Relaxed structures from a DFT study of an O vacancy near the interface of Al2O3 on GaN(0001)

They can include metastable forms and reference structures, such as a clean host or a free molecule. Learned potentials proposed many of the starting structures, and made any amorphous part.

A periodic cell (Al52Ga75H4N75O78), relaxed in r2SCAN:
284
Lattice="11.4785 0 0 -0.4415 11.47 0 -0.3313 -0.3754 23.6772" pbc="T T T"
N 7.904 5.506 0.042
N 0.824 10.091 0.024
N 8.777 2.464 0.129
N 2.568 4.005 0.078
N 10.991 4.782 0.128
N 6.993 8.563 0.141
N 6.568 0.182 0.233
N 0.366 1.688 0.193
N 4.775 6.272 0.169
N 1.713 7.065 0.244
N 3.939 9.377 0.18
N 10.077 7.831 0.288
N 9.179 10.879 0.299
Ga 5.19 1.489 0.677
Ga 2.183 2.194 0.702
Ga 7.396 3.747 0.686
Ga 2.571 10.634 0.731
Ga 10.509 3.009 0.782
Ga 4.344 4.48 0.762
Ga 1.258 5.246 0.8
Ga 9.614 6.007 0.809
Ga 6.587 6.761 0.767
Ga 3.507 7.586 0.811
Ga 0.37 8.363 0.828
Ga 5.7 9.835 0.825
Ga 10.993 11.335 0.795
Ga 8.329 0.734 0.856
Ga 8.71 9.076 0.889
N 5.194 1.448 2.661
N 2.121 2.205 2.668
N 10.514 2.974 2.728
N 7.406 3.733 2.677
N 4.317 4.494 2.715
N 1.24 5.265 2.739
N 6.54 6.789 2.726
N 3.446 7.567 2.747
N 2.549 10.628 2.697
N 10.964 11.375 2.737
N 8.298 0.694 2.78
N 9.624 6.016 2.755
N 0.365 8.333 2.762
N 8.733 9.088 2.809
N 5.659 9.858 2.759
Ga 3.438 0.939 3.339
Ga 5.648 3.219 3.336
Ga 6.515 0.188 3.367
Ga 0.361 1.696 3.361
Ga 8.735 2.487 3.374
Ga 2.555 3.977 3.361
Ga 10.952 4.75 3.39
Ga 7.849 5.503 3.363
Ga 4.77 6.279 3.356
Ga 1.681 7.047 3.389
Ga 10.069 7.804 3.391
Ga 6.964 8.569 3.404
Ga 3.875 9.362 3.364
Ga 0.804 10.115 3.4
Ga 9.188 10.883 3.396
N 6.505 0.18 5.314
N 3.409 0.936 5.296
N 0.333 1.688 5.316
N 8.726 2.469 5.327
N 5.63 3.224 5.292
N 2.525 3.979 5.315
N 10.929 4.745 5.339
N 7.835 5.514 5.313
N 4.745 6.288 5.307
N 1.651 7.04 5.334
N 10.052 7.804 5.336
N 6.954 8.584 5.343
N 3.852 9.355 5.312
N 0.771 10.104 5.342
N 9.174 10.877 5.341
Ga 5.17 1.446 5.943
Ga 4.297 4.497 5.924
Ga 3.416 7.567 5.946
Ga 11.375 -0.088 5.996
Ga 8.277 0.676 5.959
Ga 2.086 2.198 5.974
Ga 10.493 2.959 5.98
Ga 7.39 3.735 5.955
Ga 1.209 5.259 5.984
Ga 9.598 6.022 5.967
Ga 6.514 6.793 5.95
Ga 0.33 8.318 5.986
Ga 8.733 9.087 5.971
Ga 5.619 9.864 5.951
Ga 2.531 10.627 5.97
N 8.265 0.658 7.907
N 5.138 1.445 7.886
N 2.052 2.196 7.934
N 10.479 2.944 7.938
N 7.374 3.732 7.905
N 4.271 4.505 7.867
N 1.177 5.257 7.948
N 9.575 6.017 7.913
N 6.503 6.809 7.893
N 3.389 7.572 7.892
N 0.313 8.309 7.934
N 8.733 9.081 7.916
N 5.598 9.871 7.894
N 2.503 10.627 7.915
N -0.112 -0.102 7.952
Ga 6.478 0.192 8.531
Ga 8.698 2.441 8.54
Ga 5.589 3.227 8.502
Ga 2.521 3.977 8.539
Ga 4.725 6.296 8.479
Ga 6.947 8.614 8.511
Ga 3.829 9.36 8.537
Ga 3.382 0.93 8.576
Ga 0.301 1.663 8.635
Ga 10.866 4.74 8.577
Ga 7.809 5.525 8.551
Ga 1.638 7.05 8.57
Ga 10.031 7.785 8.591
Ga 0.759 10.078 8.606
Ga 9.156 10.861 8.585
N 5.555 3.242 10.435
N 4.712 6.312 10.403
N 6.941 8.663 10.44
N 6.441 0.234 10.464
N 3.338 0.936 10.53
N 8.67 2.438 10.477
N 2.521 3.977 10.499
N 10.816 4.727 10.542
N 7.762 5.536 10.508
N 1.643 7.023 10.544
N 10.024 7.751 10.541
N 3.804 9.375 10.479
N 9.155 10.855 10.533
N 0.268 1.628 10.64
N 0.761 10.019 10.561
Ga 7.327 3.723 11.025
Ga 4.294 4.554 11.049
Ga 1.152 5.222 11.019
Ga 6.444 6.867 11.029
Ga 5.106 1.484 11.133
Ga 3.423 7.587 11.081
Ga 8.717 9.079 11.141
Ga 5.586 9.921 11.051
Ga 8.22 0.65 11.171
Ga 2.044 2.217 11.194
Ga 10.389 2.926 11.162
Ga 2.486 10.62 11.204
Ga 9.493 6.013 11.277
Ga 0.298 8.24 11.251
Ga -0.573 11.244 11.283
H 8.205 0.552 12.699
O 7.188 3.407 12.836
O 0.95 5.067 12.845
O 6.414 7.39 12.789
O 4.587 4.703 12.921
O 3.771 7.525 12.892
O 5.272 10.071 12.866
O 4.849 1.698 12.973
O 1.731 2.523 13.025
O 8.957 8.835 12.975
O 10.223 3.058 13.105
O 8.987 6.087 13.128
O 0.199 7.87 13.131
O -0.34 10.617 13.055
O 2.483 10.907 13.08
Al 5.477 3.24 13.696
Al 7.937 7.543 13.662
Al 0.339 3.639 13.794
Al 5.179 8.441 13.794
Al 8.539 2.991 13.924
Al 3.922 6.077 13.905
Al 4.132 11.042 13.887
Al 0.678 6.393 13.986
Al 10.486 9.117 14.083
Al 1.006 11.137 14.238
Al 2.639 2.468 14.54
O 8.537 1.356 14.7
O 11.048 5.146 14.846
O 2.316 6.179 14.768
O 6.821 8.719 14.821
O 4.135 9.49 14.927
O 0.254 0.836 14.993
O 3.99 3.519 15.018
Al 9.206 5.79 14.97
O 5.033 6.825 15.036
O 6.487 2.918 15.119
O 2.801 0.81 15.204
O 10.003 7.608 15.164
O 9.35 10.243 15.19
O 5.333 0.502 15.251
Al 10.02 0.505 15.287
O 8.667 4.09 15.299
O 0.708 9.699 15.26
O 1.198 3.174 15.368
Al 6.934 1.151 15.563
Al 7.865 9.658 15.918
Al 6.572 7.266 15.996
Al 4.042 0.727 16.485
Al 0.529 1.867 16.544
Al 2.365 6.42 16.527
Al 7.387 3.598 16.603
Al -0.258 4.956 16.64
Al 4.059 9.115 16.608
O 7.12 11.09 16.559
Al 4.382 3.906 16.706
O 10.235 1.379 16.805
O 2.555 8.163 16.835
Al 1.011 9.179 16.898
O 9.629 5.826 16.951
O 0.727 6.293 17.012
Al 9.709 7.636 16.981
O 8.043 8.277 17.001
O 6.901 1.91 17.198
O 5.366 8.065 17.278
O 4.036 2.276 17.404
O 5.973 4.488 17.373
O 3.282 5.168 17.402
O -0.08 3.439 17.542
O 10.842 8.904 17.482
O 3.92 10.726 17.455
O 1.518 1.126 17.81
O 8.629 3.765 17.949
Al 7.328 0.499 18.087
Al 9.718 2.412 18.121
O 1.628 9.833 18.501
Al 9.097 5.378 18.706
O 8.66 1.161 18.929
O 9.756 7.229 19.014
Al 5.135 7.698 18.993
Al 1.567 -0.033 19.144
Al 3.559 2.362 19.143
Al 5.967 4.699 19.21
Al 10.286 9.239 19.156
O 5.935 10.93 19.191
O 2.23 3.609 19.307
Al 2.986 5.315 19.344
Al 4.119 10.654 19.337
Al 0.391 3.484 19.407
O 10.774 4.959 19.43
O 4.709 6.028 19.385
O 3.808 8.811 19.411
O 8.72 10.101 19.409
O -0.561 10.939 19.366
O 1.746 6.628 19.471
O 3.41 0.619 19.575
O 10.789 2.103 19.567
O 4.982 3.294 19.725
O 7.58 5.268 19.724
Al 2.001 8.434 19.654
Al 10 0.456 19.792
Al -0.132 6.655 19.807
O 6.514 8.175 19.915
Al 7.107 9.783 19.864
O 0.171 8.475 20.108
O 1.63 -0.27 21.139
O 0.616 3.683 21.307
O 3.126 5.115 21.271
O 4.024 10.636 21.3
O 6.795 2.066 21.386
O 9.422 0.627 21.497
O 3.474 2.297 21.488
O 2.097 8.659 21.469
Al 5.341 2.966 21.624
O 9.014 3.859 21.576
O 5.867 4.8 21.563
O 10.814 6.31 21.554
O 7.232 9.813 21.643
Al 3.199 0.455 21.673
Al 7.658 5.157 21.667
O 8.051 6.951 21.722
O 4.873 7.649 21.743
O 10.051 9.258 21.74
Al 0.519 9.596 21.744
Al 8.414 2.129 21.92
Al 2.3 3.653 21.879
Al 10.657 4.526 21.927
Al 6.663 8.101 21.868
Al 4.524 5.911 21.99
Al 3.716 9.016 22.002
Al 9.669 7.526 22.138
Al 8.787 10.462 22.162
H 0.001 1.286 22.849
H 6.279 -0.221 22.89
H 1.373 6.72 22.901
N 3.127 0.526 23.639
N 5.296 2.878 23.657

A periodic cell (Al52Ga75H4N75O78, charge +2), relaxed in HSE06:
284
Lattice="11.4785 0 0 -0.4415 11.47 0 -0.3313 -0.3754 23.6772" pbc="T T T"
N 7.892 5.509 0.041
N 8.767 2.464 0.139
N 2.557 4.011 0.084
N 10.983 4.787 0.147
N 6.969 8.566 0.139
N 0.803 10.107 0.051
N 6.551 0.185 0.234
N 0.351 1.695 0.209
N 4.762 6.279 0.176
N 3.908 9.377 0.167
N 1.696 7.072 0.254
N 10.061 7.836 0.286
N 9.164 10.884 0.314
Ga 5.174 1.492 0.674
Ga 2.168 2.203 0.716
Ga 7.386 3.75 0.689
Ga 2.557 10.642 0.744
Ga 10.498 3.013 0.799
Ga 4.333 4.485 0.769
Ga 1.251 5.254 0.816
Ga 9.603 6.012 0.817
Ga 6.575 6.763 0.772
Ga 3.49 7.591 0.822
Ga 0.354 8.368 0.84
Ga 5.672 9.839 0.819
Ga 10.975 11.348 0.82
Ga 8.31 0.735 0.867
Ga 8.693 9.078 0.894
N 5.191 1.454 2.658
N 2.121 2.212 2.678
N 10.513 2.981 2.739
N 7.403 3.74 2.676
N 4.317 4.5 2.718
N 6.539 6.794 2.728
N 2.549 10.633 2.704
N 8.294 0.699 2.787
N 1.242 5.272 2.75
N 9.623 6.022 2.759
N 3.445 7.573 2.754
N 0.362 8.338 2.771
N 8.729 9.091 2.811
N 5.652 9.861 2.755
N 10.962 11.382 2.753
Ga 3.438 0.944 3.342
Ga 5.648 3.224 3.334
Ga 6.511 0.191 3.363
Ga 0.362 1.704 3.368
Ga 8.733 2.493 3.372
Ga 2.558 3.984 3.368
Ga 10.954 4.759 3.393
Ga 7.848 5.509 3.364
Ga 4.77 6.285 3.358
Ga 1.683 7.054 3.397
Ga 10.068 7.81 3.395
Ga 6.96 8.575 3.403
Ga 3.875 9.366 3.371
Ga 0.805 10.119 3.405
Ga 9.186 10.887 3.398
N 6.514 0.183 5.313
N 3.421 0.939 5.3
N 0.348 1.697 5.322
N 8.737 2.478 5.324
N 5.64 3.23 5.292
N 2.541 3.988 5.326
N 10.946 4.755 5.345
N 7.847 5.521 5.316
N 4.757 6.295 5.313
N 1.669 7.047 5.345
N 10.066 7.81 5.344
N 6.965 8.59 5.345
N 3.866 9.358 5.322
N 0.788 10.108 5.349
N 9.188 10.882 5.344
Ga 8.29 0.685 5.939
Ga 5.182 1.452 5.933
Ga 7.401 3.74 5.946
Ga 4.314 4.506 5.925
Ga 6.526 6.799 5.945
Ga 5.632 9.869 5.949
Ga 11.393 -0.082 5.985
Ga 2.103 2.204 5.969
Ga 10.507 2.967 5.966
Ga 1.226 5.268 5.986
Ga 9.611 6.027 5.959
Ga 3.433 7.571 5.954
Ga 0.349 8.322 5.983
Ga 8.745 9.093 5.962
Ga 2.548 10.631 5.97
N -0.077 -0.093 7.948
N 8.292 0.672 7.89
N 5.16 1.45 7.881
N 2.084 2.203 7.934
N 10.505 2.955 7.928
N 7.394 3.737 7.901
N 4.303 4.517 7.877
N 9.599 6.021 7.914
N 6.527 6.816 7.894
N 3.422 7.574 7.914
N 0.348 8.309 7.944
N 8.759 9.088 7.916
N 5.624 9.875 7.901
N 2.533 10.626 7.924
N 1.21 5.268 7.965
Ga 6.511 0.205 8.499
Ga 8.726 2.453 8.515
Ga 5.612 3.227 8.49
Ga 2.557 3.982 8.528
Ga 7.829 5.528 8.529
Ga 4.761 6.301 8.493
Ga 6.974 8.615 8.496
Ga 3.858 9.362 8.541
Ga 9.184 10.88 8.545
Ga 3.409 0.932 8.564
Ga 0.33 1.681 8.607
Ga 10.897 4.744 8.557
Ga 1.676 7.059 8.58
Ga 10.063 7.79 8.562
Ga 0.789 10.082 8.592
N 6.492 0.251 10.436
N 5.583 3.231 10.433
N 4.775 6.317 10.436
N 6.985 8.669 10.442
N 3.373 0.932 10.531
N 8.71 2.457 10.456
N 2.572 3.981 10.495
N 10.863 4.735 10.537
N 7.79 5.531 10.494
N 10.066 7.752 10.529
N 3.849 9.374 10.505
N 9.202 10.884 10.498
N 0.305 1.66 10.622
N 1.703 7.033 10.597
N 0.799 10.016 10.565
Ga 7.354 3.717 10.999
Ga 4.343 4.551 11.048
Ga 1.201 5.216 10.995
Ga 5.637 9.95 11
Ga 8.267 0.674 11.137
Ga 5.147 1.471 11.107
Ga 10.415 2.941 11.148
Ga 6.514 6.877 11.053
Ga 3.5 7.586 11.118
Ga 8.774 9.111 11.061
Ga 2.085 2.224 11.167
Ga 9.525 6.003 11.198
Ga 0.329 8.236 11.236
Ga 2.523 10.622 11.205
Ga -0.524 11.288 11.21
H 8.28 0.601 12.675
O 7.199 3.362 12.805
O 1.031 5.032 12.83
O 6.605 7.43 12.835
O 5.38 10.154 12.84
O 4.67 4.655 12.932
O 4.003 7.507 12.943
O 9.108 8.954 12.915
O 4.925 1.588 12.987
O 1.784 2.492 13.021
O -0.244 10.736 13.007
O 10.237 3.087 13.127
O 9.029 6.089 13.061
O 2.551 10.892 13.099
O 0.195 7.85 13.226
Al 8.18 7.657 13.627
Al 5.526 3.17 13.689
Al 0.402 3.592 13.749
Al 5.335 8.565 13.693
Al 4.214 11.148 13.836
Al 8.502 2.945 13.928
Al 4.144 6.045 13.948
Al 0.879 6.367 13.945
Al 10.614 9.323 13.956
Al 1.083 11.201 14.236
Al 2.673 2.485 14.548
O 8.582 1.323 14.725
O 2.493 6.178 14.737
O -0.315 5.183 14.828
Al 9.439 5.638 14.759
O 6.872 8.662 14.854
O 4.281 9.465 14.917
O 0.285 0.844 14.997
O 4.063 3.47 15.034
O 6.577 2.836 15.086
O 9.274 7.396 15.135
O 2.824 0.828 15.202
O 8.568 4.188 15.214
O 5.297 6.518 15.196
O 0.631 9.705 15.199
O 9.399 10.204 15.182
O 5.347 0.486 15.3
Al 10.063 0.489 15.302
O 1.227 3.187 15.348
Al 6.972 1.085 15.577
Al 7.941 9.598 15.944
Al 6.287 7.551 16.185
Al 4.041 0.784 16.512
Al 0.558 1.882 16.541
Al 2.408 6.455 16.495
Al 7.362 3.529 16.618
Al 3.932 9.238 16.593
O 7.179 11.025 16.57
Al 4.374 3.932 16.731
Al -0.195 4.976 16.665
O 2.496 8.215 16.714
O 10.272 1.374 16.799
Al 0.88 9.085 16.833
O 9.66 5.717 16.939
O 0.732 6.399 16.858
Al 9.498 7.478 17.065
O 7.811 8.13 17.053
O 6.884 1.842 17.2
O 10.656 8.812 17.347
O 4.019 2.314 17.437
O 5.991 4.47 17.378
O 3.258 5.189 17.391
O 5.152 8.168 17.369
O -0.034 3.444 17.526
O 3.85 10.781 17.482
O 1.533 1.12 17.786
O 8.631 3.699 17.904
Al 7.343 0.448 18.099
Al 9.738 2.376 18.114
O 1.49 9.773 18.414
Al 9.094 5.276 18.714
O 8.676 1.134 18.911
O 9.662 7.136 18.951
Al 1.545 -0.056 19.095
Al 5.007 7.734 19.103
Al 10.26 9.261 19.068
Al 3.541 2.367 19.192
Al 5.947 4.7 19.246
O 5.915 10.908 19.19
O 2.218 3.621 19.307
O 8.679 10.046 19.326
O -0.601 10.94 19.29
Al 0.397 3.477 19.424
O 10.779 4.935 19.391
Al 2.951 5.321 19.361
O 4.672 6.029 19.364
O 1.692 6.625 19.428
Al 4.096 10.679 19.38
O 3.688 8.855 19.454
O 3.363 0.608 19.576
O 10.796 2.098 19.557
Al 1.89 8.438 19.646
O 4.97 3.295 19.742
O 7.583 5.21 19.717
Al 10.004 0.466 19.807
Al -0.203 6.634 19.794
O 6.45 8.179 19.917
Al 7.091 9.762 19.873
O 0.069 8.434 20.023
O 1.577 -0.277 21.11
O 0.6 3.694 21.309
O 3.101 5.128 21.27
O 3.975 10.641 21.31
O 6.792 2.084 21.386
O 9.407 0.616 21.491
O 3.436 2.297 21.461
O 5.85 4.822 21.542
O 10.756 6.297 21.528
O 1.995 8.66 21.46
Al 5.336 2.973 21.638
O 9.012 3.856 21.584
O 7.244 9.797 21.635
Al 3.145 0.458 21.68
Al 7.649 5.154 21.684
O 8.022 6.956 21.707
O 4.818 7.653 21.714
O 10.052 9.269 21.748
Al 0.47 9.631 21.796
Al 8.401 2.133 21.939
Al 2.283 3.662 21.892
Al 6.63 8.099 21.884
Al 10.644 4.521 21.96
Al 4.5 5.911 22.007
Al 3.636 9.012 21.988
Al 9.64 7.53 22.141
Al 8.778 10.461 22.186
H 6.264 -0.216 22.893
H -0.014 1.292 22.868
H 1.357 6.727 22.913
N 3.102 0.534 23.638
N 5.28 2.884 23.652

A periodic cell (Al52Ga75H4N75O78, charge +1, net moment 1 μB), relaxed in HSE06:
284
Lattice="11.4785 0 0 -0.4415 11.47 0 -0.3313 -0.3754 23.6772" pbc="T T T"
N 7.899 5.508 0.041
N 0.816 10.097 0.037
N 8.774 2.465 0.135
N 2.562 4.007 0.075
N 10.989 4.785 0.139
N 6.983 8.566 0.14
N 6.561 0.183 0.235
N 0.36 1.691 0.203
N 4.77 6.276 0.172
N 1.706 7.067 0.25
N 3.925 9.376 0.172
N 10.071 7.832 0.285
N 9.175 10.884 0.3
Ga 5.183 1.49 0.675
Ga 2.177 2.198 0.707
Ga 7.392 3.749 0.685
Ga 2.566 10.637 0.736
Ga 10.505 3.01 0.793
Ga 4.338 4.483 0.762
Ga 1.258 5.249 0.808
Ga 9.609 6.01 0.812
Ga 6.583 6.763 0.768
Ga 3.5 7.588 0.817
Ga 0.364 8.365 0.834
Ga 5.688 9.837 0.822
Ga 10.986 11.34 0.807
Ga 8.322 0.733 0.86
Ga 8.705 9.079 0.887
N 5.194 1.45 2.659
N 2.123 2.208 2.672
N 10.515 2.977 2.734
N 7.406 3.736 2.675
N 4.318 4.496 2.714
N 1.243 5.267 2.744
N 6.541 6.791 2.725
N 2.551 10.629 2.699
N 10.965 11.378 2.744
N 8.298 0.696 2.783
N 9.625 6.018 2.756
N 3.447 7.57 2.75
N 0.365 8.335 2.767
N 8.733 9.09 2.807
N 5.657 9.859 2.756
Ga 3.44 0.94 3.34
Ga 5.649 3.221 3.333
Ga 6.515 0.189 3.363
Ga 0.364 1.699 3.364
Ga 8.735 2.489 3.373
Ga 2.559 3.979 3.364
Ga 10.955 4.755 3.392
Ga 7.85 5.505 3.361
Ga 4.772 6.281 3.356
Ga 1.684 7.05 3.394
Ga 10.069 7.807 3.392
Ga 6.964 8.572 3.402
Ga 3.877 9.363 3.367
Ga 0.807 10.116 3.401
Ga 9.188 10.884 3.397
N 6.511 0.18 5.311
N 3.417 0.935 5.297
N 0.342 1.691 5.318
N 8.733 2.472 5.325
N 5.636 3.225 5.291
N 2.534 3.983 5.32
N 10.939 4.749 5.341
N 7.843 5.516 5.312
N 4.753 6.291 5.309
N 1.661 7.042 5.34
N 10.06 7.806 5.339
N 6.962 8.585 5.342
N 3.861 9.355 5.317
N 0.782 10.104 5.344
N 9.182 10.878 5.343
Ga 8.284 0.679 5.948
Ga 5.178 1.446 5.938
Ga 7.398 3.737 5.949
Ga 4.308 4.501 5.922
Ga 6.523 6.795 5.946
Ga 5.628 9.866 5.949
Ga 11.386 -0.086 5.988
Ga 2.096 2.199 5.97
Ga 10.502 2.962 5.973
Ga 1.218 5.262 5.985
Ga 9.605 6.023 5.962
Ga 3.427 7.567 5.951
Ga 0.34 8.319 5.984
Ga 8.74 9.088 5.967
Ga 2.541 10.627 5.969
N -0.091 -0.1 7.946
N 8.277 0.664 7.898
N 5.152 1.444 7.884
N 2.071 2.196 7.933
N 10.495 2.949 7.933
N 7.386 3.736 7.902
N 4.289 4.51 7.869
N 9.588 6.018 7.912
N 6.518 6.81 7.891
N 3.408 7.571 7.905
N 0.33 8.308 7.939
N 8.747 9.082 7.918
N 5.613 9.871 7.895
N 2.519 10.623 7.918
N 1.193 5.26 7.957
Ga 6.495 0.193 8.522
Ga 8.713 2.446 8.523
Ga 5.603 3.225 8.491
Ga 2.542 3.977 8.528
Ga 7.822 5.527 8.542
Ga 4.748 6.296 8.485
Ga 6.959 8.612 8.504
Ga 3.847 9.361 8.538
Ga 3.398 0.927 8.568
Ga 0.318 1.669 8.62
Ga 10.88 4.742 8.569
Ga 1.658 7.053 8.573
Ga 10.049 7.784 8.578
Ga 0.776 10.078 8.601
Ga 9.173 10.872 8.559
N 5.572 3.236 10.426
N 4.752 6.312 10.417
N 6.961 8.661 10.44
N 6.464 0.234 10.46
N 3.357 0.928 10.528
N 8.693 2.447 10.461
N 2.55 3.975 10.49
N 10.835 4.734 10.546
N 7.78 5.533 10.506
N 10.045 7.746 10.538
N 3.83 9.376 10.489
N 9.184 10.874 10.505
N 0.288 1.639 10.629
N 1.671 7.025 10.567
N 0.783 10.012 10.566
Ga 7.342 3.717 11.004
Ga 4.322 4.55 11.042
Ga 1.179 5.214 10.994
Ga 5.613 9.925 11.047
Ga 8.246 0.661 11.147
Ga 5.126 1.479 11.123
Ga 6.485 6.871 11.057
Ga 3.464 7.586 11.083
Ga 8.745 9.101 11.079
Ga 2.069 2.214 11.171
Ga 10.405 2.931 11.15
Ga 2.51 10.616 11.207
Ga 9.501 6.011 11.253
Ga 0.311 8.234 11.251
Ga -0.547 11.258 11.252
H 8.26 0.583 12.683
O 7.202 3.393 12.812
O 1.01 5.026 12.827
O 6.551 7.397 12.827
O 4.631 4.684 12.924
O 3.88 7.51 12.891
O 9.041 8.94 12.913
O 5.342 10.056 12.877
O 4.872 1.681 12.966
O 1.766 2.487 13.013
O -0.286 10.652 13.035
O 10.242 3.074 13.112
O 8.991 6.109 13.14
O 2.53 10.873 13.099
O 0.189 7.835 13.182
Al 5.506 3.213 13.682
Al 8.105 7.665 13.661
Al 0.393 3.591 13.758
Al 5.272 8.425 13.788
Al 8.527 2.98 13.917
Al 4.019 6.065 13.901
Al 0.811 6.359 13.941
Al 4.182 11.012 13.891
Al 10.528 9.204 14.038
Al 1.042 11.141 14.24
Al 2.676 2.448 14.527
O 8.564 1.354 14.703
O 2.411 6.167 14.744
O -0.347 5.184 14.836
Al 9.383 5.723 14.884
O 6.918 8.642 14.851
O 4.229 9.468 14.939
O 0.281 0.828 14.994
O 4.03 3.484 15.028
O 6.541 2.891 15.088
O 5.111 6.805 15.055
O 9.582 7.59 15.103
O 2.81 0.797 15.212
O 8.63 4.153 15.242
O 0.652 9.664 15.224
O 9.375 10.25 15.19
O 5.341 0.498 15.259
Al 10.048 0.516 15.283
O 1.229 3.167 15.34
Al 6.954 1.133 15.556
Al 7.914 9.647 15.942
Al 6.459 7.362 16.147
Al 4.049 0.746 16.494
Al 0.559 1.878 16.535
Al 2.405 6.443 16.5
O 7.138 11.074 16.548
Al 7.375 3.588 16.59
Al 4.022 9.165 16.622
Al 4.364 3.897 16.725
Al -0.201 4.987 16.658
O 10.264 1.407 16.782
O 2.546 8.189 16.776
O 9.657 5.8 16.898
O 0.742 6.382 16.915
Al 0.954 9.111 16.864
Al 9.587 7.588 17.024
O 7.945 8.275 17.075
O 6.899 1.893 17.184
O 5.284 8.104 17.335
O 4.026 2.278 17.428
O 5.962 4.463 17.372
O 3.268 5.175 17.392
O 10.757 8.866 17.414
O -0.029 3.457 17.521
O 3.901 10.75 17.471
O 1.527 1.133 17.804
O 8.641 3.754 17.9
Al 7.33 0.487 18.078
Al 9.726 2.405 18.102
O 1.56 9.798 18.452
Al 9.093 5.343 18.691
O 8.673 1.15 18.896
O 9.712 7.18 18.96
Al 1.566 -0.045 19.113
Al 5.079 7.715 19.057
Al 10.287 9.27 19.109
Al 3.549 2.361 19.176
Al 5.956 4.696 19.218
O 5.936 10.926 19.187
O 2.227 3.618 19.311
O -0.573 10.955 19.32
Al 0.395 3.488 19.403
O 10.781 4.959 19.376
Al 2.97 5.32 19.354
O 4.691 6.027 19.374
O 1.718 6.63 19.445
O 3.754 8.833 19.427
O 8.718 10.089 19.398
Al 4.118 10.666 19.36
O 10.783 2.116 19.548
O 3.389 0.606 19.575
Al 1.949 8.437 19.648
O 4.976 3.294 19.736
O 7.582 5.235 19.712
Al 10.001 0.469 19.79
Al -0.171 6.649 19.791
O 6.486 8.187 19.925
Al 7.108 9.78 19.869
O 0.12 8.458 20.067
O 1.608 -0.282 21.122
O 0.605 3.7 21.298
O 3.116 5.124 21.27
O 4.002 10.635 21.303
O 6.799 2.085 21.387
O 9.416 0.63 21.487
O 3.451 2.294 21.466
O 10.777 6.301 21.528
O 2.049 8.656 21.461
Al 5.342 2.974 21.63
O 9.016 3.862 21.581
O 5.861 4.813 21.553
O 7.241 9.81 21.641
Al 3.172 0.452 21.675
Al 7.655 5.157 21.672
O 8.037 6.955 21.713
O 4.848 7.651 21.728
O 10.057 9.262 21.749
Al 0.496 9.609 21.767
Al 8.411 2.136 21.932
Al 2.291 3.659 21.877
Al 10.65 4.525 21.949
Al 6.649 8.105 21.877
Al 4.515 5.911 21.998
Al 3.678 9.012 21.994
Al 9.654 7.528 22.139
Al 8.789 10.465 22.166
H 6.275 -0.221 22.894
H -0.007 1.288 22.862
H 1.368 6.723 22.909
N 3.116 0.529 23.637
N 5.288 2.881 23.653
